Relaxed surfaces of ScCuPb (P63mc)

Miller indices refer to the conventional cell with roughly a = 4.5 Å, c = 7.0 Å. A slab's termination, or an adsorbate's site, needn't be the most stable one. Unless it was free, the lattice is the bulk crystal's, which may come from another functional.

A (10-12) slab with C added as an adsorbate (1 C, 12 Cu, 12 Pb and 12 Sc atoms), relaxed in RPBE with the first 20 atoms held:
37
Lattice="9.0947 0 0 0 10.612 0 0 0 21.6014" pbc="T T F"
Pb 0 4.047 6.071
Pb 4.547 4.047 6.071
Sc 2.274 1.894 6.779
Sc 6.821 1.894 6.779
Cu 2.274 8.97 6.846
Cu 6.821 8.97 6.846
Pb 0 10.438 6.846
Pb 4.547 10.438 6.846
Sc 0 7.09 6.9
Sc 4.547 7.09 6.9
Cu 2.274 4.671 7.474
Cu 6.821 4.671 7.474
Pb 2.274 6.998 8.839
Pb 6.821 6.998 8.839
Cu 0 1.201 9.382
Cu 4.547 1.201 9.382
Sc 0 4.753 9.366
Sc 4.547 4.753 9.366
Sc 2.274 10.059 9.366
Sc 6.821 10.059 9.366
Pb 2.274 2.709 9.687
Pb 6.821 2.643 9.796
Cu 4.549 7.531 10.229
Cu 9.093 7.531 10.229
Cu 6.821 4.76 11.437
Pb 4.569 9.884 11.701
Pb 9.073 9.884 11.701
Cu 6.821 0.716 11.94
Sc 2.274 7.683 11.92
Sc 6.821 7.712 11.943
Sc 0.139 2.508 12.014
Sc 4.409 2.508 12.014
Cu 2.274 4.458 12.029
Cu 2.274 0.552 12.09
C 2.274 2.486 12.288
Pb 4.57 5.763 12.562
Pb 9.072 5.763 12.562

A (10-12) slab with O added as an adsorbate (12 Cu, 1 O, 12 Pb and 12 Sc atoms), relaxed in RPBE with the first 20 atoms held:
37
Lattice="9.0947 0 0 0 10.612 0 0 0 21.6014" pbc="T T F"
Pb 0 4.047 6.071
Pb 4.547 4.047 6.071
Sc 2.274 1.894 6.779
Sc 6.821 1.894 6.779
Cu 2.274 8.97 6.846
Cu 6.821 8.97 6.846
Pb 0 10.438 6.846
Pb 4.547 10.438 6.846
Sc 0 7.09 6.9
Sc 4.547 7.09 6.9
Cu 2.274 4.671 7.474
Cu 6.821 4.671 7.474
Pb 2.274 6.998 8.839
Pb 6.821 6.998 8.839
Cu 0 1.201 9.382
Cu 4.547 1.201 9.382
Sc 0 4.753 9.366
Sc 4.547 4.753 9.366
Sc 2.274 10.059 9.366
Sc 6.821 10.059 9.366
Pb 2.274 2.695 9.534
Pb 6.821 2.679 9.801
Cu 0.003 7.51 10.266
Cu 4.544 7.51 10.266
Cu 2.274 4.88 11.226
Cu 6.821 4.743 11.502
Pb 4.681 9.91 11.677
Pb 8.961 9.91 11.677
Sc 6.821 7.614 11.94
Cu 6.821 0.971 11.98
Sc 0.535 2.468 12.033
Sc 4.013 2.468 12.033
Sc 2.274 7.757 11.962
Cu 2.274 0.095 12.319
Pb 0.043 5.685 12.594
Pb 4.504 5.685 12.594
O 2.274 2.069 12.865

A (10-12) slab with O added as an adsorbate (12 Cu, 1 O, 12 Pb and 12 Sc atoms), relaxed in RPBE with the first 16 atoms held:
37
Lattice="9.0947 0 0 0 10.612 0 0 0 21.6014" pbc="T T F"
Pb 0 5.698 6.484
Pb 4.547 5.698 6.484
Cu 2.274 0.808 7.142
Cu 6.821 0.808 7.142
Sc 0 2.547 7.222
Sc 4.547 2.547 7.222
Sc 2.274 7.703 7.169
Sc 6.821 7.703 7.169
Pb 0 9.933 7.384
Pb 4.547 9.933 7.384
Cu 2.274 4.728 7.644
Cu 6.821 4.728 7.644
Cu 0 7.482 8.839
Cu 4.547 7.482 8.839
Pb 2.274 2.666 9.382
Pb 6.821 2.666 9.382
Sc 2.274 10.079 9.736
Cu 4.56 1.146 9.843
Cu 9.082 1.146 9.843
Sc 4.574 4.778 9.757
Sc 9.068 4.778 9.757
Sc 6.821 10.014 9.756
Pb 2.274 7.015 10.125
Pb 6.821 6.986 10.394
Cu 2.274 4.631 11.557
Cu 6.821 4.621 11.662
Sc 2.274 1.81 12.287
Sc 6.821 1.861 12.307
Cu 6.821 8.901 12.311
Cu 2.274 9.173 12.299
Pb 4.606 10.409 12.316
Pb 9.037 10.409 12.316
Sc 0.589 6.984 12.587
Sc 3.958 6.984 12.587
Pb 0.02 3.877 12.958
Pb 4.527 3.877 12.958
O 2.274 7.335 13.5

A (10-12) slab (12 Cu, 12 Pb and 12 Sc atoms), relaxed in RPBE with the first 20 atoms held:
36
Lattice="9.0947 0 0 0 10.612 0 0 0 21.6014" pbc="T T F"
Pb 0 4.047 6.071
Pb 4.547 4.047 6.071
Sc 2.274 1.894 6.779
Sc 6.821 1.894 6.779
Cu 2.274 8.97 6.846
Cu 6.821 8.97 6.846
Pb 0 10.438 6.846
Pb 4.547 10.438 6.846
Sc 0 7.09 6.9
Sc 4.547 7.09 6.9
Cu 2.274 4.671 7.474
Cu 6.821 4.671 7.474
Pb 2.274 6.998 8.839
Pb 6.821 6.998 8.839
Cu 0 1.201 9.382
Cu 4.547 1.201 9.382
Sc 0 4.753 9.366
Sc 4.547 4.753 9.366
Sc 2.274 10.059 9.366
Sc 6.821 10.059 9.366
Pb 2.274 2.673 9.719
Pb 6.821 2.673 9.717
Cu 0 7.539 10.282
Cu 4.547 7.539 10.282
Cu 2.274 4.777 11.413
Cu 6.821 4.77 11.42
Pb 4.549 9.958 11.739
Pb 9.093 9.958 11.739
Cu 2.274 0.825 11.942
Cu 6.821 0.83 11.943
Sc 4.55 2.57 11.877
Sc 9.092 2.57 11.877
Sc 2.274 7.739 11.941
Sc 6.821 7.734 11.942
Pb 0.001 5.707 12.602
Pb 4.547 5.707 12.602
